Relaxed structures: Fm-3m BaF2(111) on R-3m Bi2Te3(0001)

1 cell of BaF2(111) on 1 of Bi2Te3(0001), with [1-10] along [1-210]; the film is strained by +0.9% and +0.9% in the plane and −0.7% along its normal. The learned potential PET-MAD placed the film on the substrate, for up to three pairs of terminations. DFT then relaxed up to 6 Å on each side of the interface, with the rest of the substrate held and the rest of the film rigid, and the same atoms of each slab alone.

The interface (6 Ba, 6 Bi, 12 F and 9 Te atoms), relaxed in r2SCAN+rVV10:
33
Lattice="4.3932 0 0 -2.1966 3.8046 0 0 0 64" pbc="T T F"
Te 0.007 0.005 6.824
Bi 2.203 1.273 8.531
Te 0.003 2.54 10.595
Bi 0 0 12.631
Te 2.197 1.268 14.35
Te 0 2.536 17.363
Bi 0 0 19.082
Te 2.197 1.268 21.12
Bi 0 2.536 23.159
Te 0 0 24.878
Te 2.197 1.268 27.89
Bi 0 2.536 29.609
Te 4.386 0.001 31.658
Bi 2.192 1.262 33.709
Te -0.009 2.535 35.408
F 2.191 1.237 37.938
Ba 2.191 3.773 38.717
F -0.005 2.504 39.602
F 2.19 3.77 41.342
Ba -0.007 2.502 42.236
F 2.19 1.234 43.109
F -0.006 2.502 44.896
Ba 2.19 1.234 45.768
F 2.19 3.77 46.639
F 2.19 1.234 48.426
Ba 2.19 3.77 49.297
F -0.006 2.502 50.169
F 2.19 3.77 51.956
Ba -0.011 2.501 52.838
F 2.191 1.236 53.729
F -0.007 2.498 55.475
Ba 2.187 1.228 56.362
F 2.191 3.768 57.159

The strained slab of Fm-3m BaF2(111) alone (6 Ba and 12 F atoms), relaxed in r2SCAN+rVV10:
18
Lattice="4.3932 0 0 -2.1966 3.8046 0 0 0 33.6" pbc="T T F"
F 2.183 1.232 7.174
Ba 2.179 3.765 7.971
F -0.013 2.501 8.858
F 2.185 3.769 10.601
Ba -0.015 2.501 11.493
F 2.19 1.232 12.376
F -0.007 2.5 14.163
Ba 2.19 1.232 15.034
F 2.19 3.768 15.905
F 2.19 1.232 17.693
Ba 2.19 3.769 18.564
F -0.007 2.5 19.435
F 2.19 3.769 21.222
Ba -0.012 2.5 22.104
F 2.191 1.234 22.995
F -0.007 2.496 24.742
Ba 2.187 1.226 25.628
F 2.191 3.767 26.426
